Relaxed surfaces of Hg3Te2I2 (I213)

Miller indices refer to the conventional cell with roughly a = 9.8 Å. A slab's termination, or an adsorbate's site, needn't be the most stable one. Unless it was free, the lattice is the bulk crystal's, which may come from another functional.

A (110) slab (24 Hg, 16 I and 16 Te atoms), relaxed in r2SCAN+rVV10 with the first 22 atoms held:
56
Lattice="8.6516 0 0 -2.8839 16.3137 0 0 0 28.408" pbc="T T F"
I -0.049 6.187 12.318
I 2.835 14.344 12.318
I 3.03 2.039 12.438
Te 7.532 2.039 12.438
Te 1.764 10.196 12.438
I 5.914 10.196 12.438
Te 4.218 6.27 12.701
Te -1.549 14.426 12.701
Hg 6.064 4.288 12.801
Hg 0.296 12.445 12.801
Hg 6.064 0.601 14.204
Hg 0.296 8.758 14.204
Hg 2.588 1.83 15.608
Hg 5.472 9.987 15.608
Te 1.335 4.23 15.707
Te 4.218 12.387 15.707
I 5.719 3.94 15.97
Te 7.102 7.853 15.97
I -0.049 12.097 15.97
Te 1.335 16.01 15.97
I 8.603 0.069 16.09
I 2.835 8.226 16.09
Hg 3.435 5.535 8.421
I 5.803 4.103 8.502
I 3.044 8.231 8.54
Te 4.267 0.07 8.662
Te 7.144 8.321 8.685
Hg 2.54 13.927 8.848
Te 1.328 3.801 8.934
I -0.227 12.34 8.869
I 5.761 16.268 8.854
Hg -0.261 5.967 8.954
Te 4.148 11.842 8.99
Hg 6.212 0.934 10.335
Hg 0.182 9.804 10.259
Hg -0.413 15.671 10.571
Hg 5.51 7.697 10.773
Hg 5.584 13.11 10.834
Hg 2.456 4.675 11.316
Hg 3.394 5.423 17.097
Hg 6.012 13.314 17.556
Hg -0.235 3.3 17.712
Hg 2.507 11.876 17.773
Hg 5.568 0.559 18.14
Hg -0.401 9.173 18.05
Te 4.649 6.192 19.439
Hg 3.372 8.573 19.398
I 5.764 10.362 19.441
Te -0.963 14.338 19.353
Hg 0.229 0.017 19.638
I 3.029 14.266 19.595
Te 1.358 10.343 19.737
Te 7.124 2.095 19.752
I 2.849 2.085 19.899
Hg 2.35 4.787 20.024
I -0.073 6.025 19.984

A (100) slab (18 Hg, 12 I and 12 Te atoms), relaxed in r2SCAN+rVV10 with the first 20 atoms held:
42
Lattice="9.99 0 0 0 9.99 0 0 0 29.4343" pbc="T T F"
I 9.905 5.08 12.135
I 0.085 9.905 12.135
Hg 2.498 6.98 12.22
Hg 7.493 8.005 12.22
I 5.08 5.08 12.304
I 4.91 9.905 12.304
Hg 4.995 2.498 14.204
Te 7.679 2.311 14.531
Te 2.311 2.684 14.531
Hg 1.985 0 14.717
Hg 8.005 4.995 14.717
Te 2.311 7.307 14.903
Te 7.679 7.679 14.903
Hg 4.995 7.493 15.23
I 4.91 0.085 17.13
I 5.08 4.91 17.13
Hg 7.493 1.985 17.215
Hg 2.498 3.01 17.215
I 0.085 0.085 17.299
I 9.905 4.91 17.299
I 5.021 5.062 6.68
I 0.337 4.839 7.243
Hg 3.036 4.061 8.144
Hg 0.006 7.028 9.318
Te 2.7 7.412 9.538
Te 7.359 7.598 9.521
Hg 6.934 4.902 9.59
Te 7.098 2.259 9.661
Hg 9.7 2.539 9.962
Hg 2.718 0.062 10.1
Te 2.385 2.708 10.401
Te 2.385 7.282 19.033
Hg 2.718 9.928 19.334
Hg 9.7 7.451 19.473
Hg 6.934 5.088 19.845
Te 7.098 7.731 19.774
Te 7.359 2.392 19.913
Te 2.7 2.578 19.896
Hg 0.006 2.962 20.116
Hg 3.036 5.93 21.291
I 0.337 5.151 22.191
I 5.021 4.928 22.754

A (110) slab (12 Hg, 8 I and 8 Te atoms), relaxed in r2SCAN+rVV10 with the first 12 atoms held:
28
Lattice="8.6516 0 0 -2.8839 8.1568 0 0 0 27.0046" pbc="T T F"
Hg 3.18 0.81 11.035
I -0.049 6.049 12.318
I 5.719 2.177 12.438
Te 4.218 6.421 12.438
Te 1.335 1.887 12.701
Hg 2.588 4.288 12.801
Hg 6.064 5.517 14.204
Hg 6.064 1.83 15.608
Te 1.335 8.005 15.707
Te -1.12 4.078 15.97
I 3.03 4.078 15.97
I 5.719 8.088 16.09
Hg 1.879 1.575 8.269
I 2.828 4.301 8.475
I 5.357 8.062 8.475
Te 4.358 0.108 8.693
Te 7.063 3.906 8.67
Hg 0.149 5.95 8.88
Hg 5.37 5.288 10.292
Hg -0.41 2.655 10.78
Hg 2.817 1.118 17.659
Hg 2.585 6.602 17.69
Hg 6.223 4.886 18.253
I 5.702 2.046 19.331
Hg 8.325 0.383 19.503
I 0.054 6.11 19.46
Te 1.49 2.319 19.627
Te 4.286 6.101 19.736

A (301) slab (24 Hg, 16 I and 16 Te atoms), relaxed in r2SCAN+rVV10 with the first 20 atoms held:
56
Lattice="9.99 0 0 4.995 15.7956 0 0 0 27.4564" pbc="T T F"
Hg 8.005 11.847 11.575
I 4.91 6.425 12.312
I 10.075 6.372 12.472
Te 12.302 13.981 12.483
Te 7.679 14.334 12.6
Hg 4.995 14.054 12.851
Hg 7.493 8.201 12.993
Hg 6.98 0.79 13.155
Hg 12.488 9.174 13.317
Hg 9.99 3.321 13.458
Te 2.684 3.041 13.709
Te 7.307 3.394 13.827
I 5.08 11.003 13.838
I 9.905 10.95 13.998
Hg 3.01 5.528 14.734
I 9.905 0.107 15.471
I 5.08 0.054 15.631
Te 7.307 7.663 15.642
Te 2.684 8.015 15.759
Hg 9.99 7.736 16.011
Te 12.626 15.774 7.477
Hg 4.939 0.176 7.578
Te 2.328 0.473 7.577
Hg 7.81 2.324 8.819
Te 2.357 4.46 9.105
I 9.942 12.703 9.183
I 5.051 12.703 9.291
Hg 4.991 4.545 9.439
Te 7.626 4.783 9.746
Hg 12.425 14.29 9.771
Hg 2.319 6.917 10.067
Hg 7.419 15.376 10.081
Hg 4.921 9.997 10.489
Te 7.575 9.37 10.557
Te 12.232 9.587 10.659
I 5.039 1.429 10.911
I 9.903 1.403 11.079
Hg 2.434 1.571 16
Hg 7.489 2.551 16.384
Hg 6.941 10.232 16.414
Te 12.756 12.707 16.535
Te 7.369 12.9 16.511
Hg 10.061 12.694 16.589
I 9.95 4.926 17.561
I 4.986 5.039 17.606
Hg 2.516 4.021 18.046
Hg 12.843 10.526 18.245
Hg 13.11 14.825 18.163
Te 2.298 1.345 18.783
I 10.261 9.65 18.774
Hg 4.961 0.944 18.885
Te 7.592 1.594 18.942
I 5.289 9.612 19.078
Hg 7.106 13.561 19.133
I 9.717 13.952 20.218
I 4.846 13.954 20.612

A (310) slab (24 Hg, 16 I and 16 Te atoms), relaxed in r2SCAN+rVV10 with the first 21 atoms held:
56
Lattice="9.99 0 0 -4.995 15.7956 0 0 0 27.0983" pbc="T T F"
Hg 3.01 10.267 11.324
Hg 2.498 2.207 11.811
Te 7.679 4.974 11.996
I 0.085 12.529 12.168
I 4.91 12.69 12.221
Te 2.311 4.856 12.349
Hg 4.995 5.225 12.276
Hg 1.985 15.006 12.904
Hg 0 8.991 13.531
Te -2.684 9.36 13.458
I -0.085 1.526 13.586
I 5.08 1.687 13.64
Te 2.684 9.242 13.811
Hg -2.498 12.009 13.997
Hg 8.005 3.949 14.483
Hg 2.498 11.685 14.97
Te -2.311 14.451 15.155
I 5.08 6.211 15.327
I -0.085 6.372 15.38
Hg 4.995 14.702 15.435
Te 2.311 14.334 15.508
I 0.062 14.33 6.825
Te 2.393 6.116 7.166
Hg 5.066 5.911 7.594
Te 7.677 5.968 7.866
Hg 2.425 8.592 8.233
Hg -2.481 8.547 8.537
Te 2.604 11.229 8.794
Hg -0.961 15.778 8.815
I 4.791 2.818 8.899
I 0.125 2.824 8.96
Te -2.727 11.148 9.027
Hg -0.106 11.407 9.023
Hg 1.83 5.156 9.682
Te 2.368 15.689 10.298
I 0.223 7.912 10.481
I 4.808 7.878 10.502
Hg 5.036 15.438 10.586
Hg 7.557 2.577 10.755
Te -2.324 15.398 11.13
Hg 6.766 8.794 16.093
Te 2.385 3.344 16.25
Hg 4.936 2.61 16.689
I 5.096 11.182 16.78
Te 7.635 2.832 16.942
I 0.018 11.301 17.32
Hg 2.551 5.799 17.382
Hg -0.983 13.878 17.486
Hg 7.78 5.338 17.946
Hg 0.947 2.155 18.251
Te 2.649 8.248 18.378
Hg 0.023 8.149 18.496
Te 7.327 7.895 18.654
I -4.84 15.415 18.696
I 4.757 0.256 18.945
I 0.123 4.344 19.891

A (211) slab (18 Hg, 12 I and 12 Te atoms), relaxed in r2SCAN+rVV10 with the first 18 atoms held:
42
Lattice="8.6516 0 0 0 14.128 0 0 0 26.9709" pbc="T T F"
Te 4.218 6.801 11.218
I 8.603 0.12 11.301
I 8.603 7.064 11.509
Te 4.218 0 11.674
Hg 2.588 8.83 11.971
I 5.719 10.476 13.34
Te 1.335 10.859 13.258
Te 1.764 3.532 13.41
I 5.914 3.532 13.41
Hg 5.472 6.701 13.619
Hg 0.296 1.403 14.22
Hg 8.356 9.193 14.638
Hg 0.296 5.298 14.848
Hg 3.18 10.959 15.239
Te 7.102 13.865 15.297
I 2.835 7.184 15.38
I 2.835 0 15.587
Te 7.102 7.064 15.752
Te 1.276 13.736 7.218
Hg 8.619 1.647 8.242
Te 7.101 3.716 9.136
I 2.775 3.56 9.316
I 3.016 10.43 9.438
Te 7.578 10.615 9.387
Hg 2.59 13.583 9.527
Hg 5.892 8.762 10.253
Hg 5.347 2.134 10.462
Hg 5.999 12.387 10.559
Hg 0.393 4.071 11.05
Hg 5.333 1.776 15.656
Te 3.747 3.579 17.015
Te 4.64 10.92 17.538
Hg 4.224 8.222 17.651
I 0.011 10.334 17.733
Hg 8.049 14.118 17.817
I 0.047 3.838 18.142
Hg 6.063 4.308 18.143
Hg 3.115 1.443 18.601
Hg 2.3 11.872 18.554
I 5.662 0.473 19.669
I 5.126 6.672 19.754
Te 1.228 14.038 19.834

A (411) slab (30 Hg, 20 I and 20 Te atoms), relaxed in r2SCAN+rVV10 with the first 28 atoms held:
70
Lattice="14.128 0 0 -7.064 14.985 0 0 0 27.0259" pbc="T T F"
Te 3.795 4.225 11.206
Hg 3.895 11.313 11.261
I 0.12 11.683 11.302
Te 10.596 3.852 11.469
I 7.064 11.74 11.501
Hg 8.468 5.486 11.849
Hg 2.129 6.169 12.091
Te 6.801 7.555 12.383
I 3.412 0.028 12.479
Hg -1.766 5.657 12.454
I 3.532 14.844 12.599
Hg 13.766 0.342 12.68
Hg 8.83 9.328 12.664
Te 0 7.679 12.822
Hg 3.895 2.988 13.615
Te -3.269 10.885 13.561
I 0.12 3.358 13.656
Te 3.532 10.513 13.824
I 7.064 3.415 13.856
Hg 1.403 12.146 14.204
Hg -4.935 12.829 14.446
Te -0.263 14.215 14.738
I 10.476 6.688 14.834
Hg 5.298 12.317 14.808
Hg 8.83 1.003 15.019
I 3.532 6.519 14.953
Hg 6.701 7.002 15.034
Te 7.064 14.339 15.177
I 11.071 5.745 6.516
Te -0.403 9.297 7.725
I 3.849 1.897 7.772
Hg 1.505 11.031 8.406
I 7.312 5.19 8.655
Hg 1.339 7.377 8.657
Te -3.479 12.157 8.839
Te 3.66 12.586 8.808
I 0.283 4.866 8.874
Hg 10.821 4.989 9.026
Hg 6.17 2.769 9.062
Hg -5.455 13.713 9.655
I 3.737 8.172 9.755
Hg -1.884 14.002 9.836
Te -0.152 0.779 9.996
Hg 2.007 14.38 10.011
I -3.721 8.137 10.101
Hg 1.926 2.479 10.321
Hg -0.929 8.81 10.474
Te 6.943 0.809 10.845
Te 10.83 2.768 15.473
I 7.176 10.012 15.866
Hg -3.461 9.728 16.044
I -0.169 10.193 15.964
Te 3.412 2.226 16.174
Hg 9.114 4.494 16.617
Hg 1.499 4.098 16.707
Hg 5.539 3.688 17.012
I -3.584 13.276 17.309
I 3.582 13.737 17.264
Hg 12.08 1.293 17.401
Te -0.277 5.92 17.394
Hg 1.651 7.751 17.42
Hg -0.65 13.8 17.412
Te 7.023 5.933 17.525
Te 3.683 9.479 17.667
I 7.281 1.664 18.299
Te -3.514 8.761 18.525
Hg 1.912 11.15 18.658
I 0.079 1.468 18.982
Hg -1.829 10.689 19.106
Te -0.049 12.599 19.809
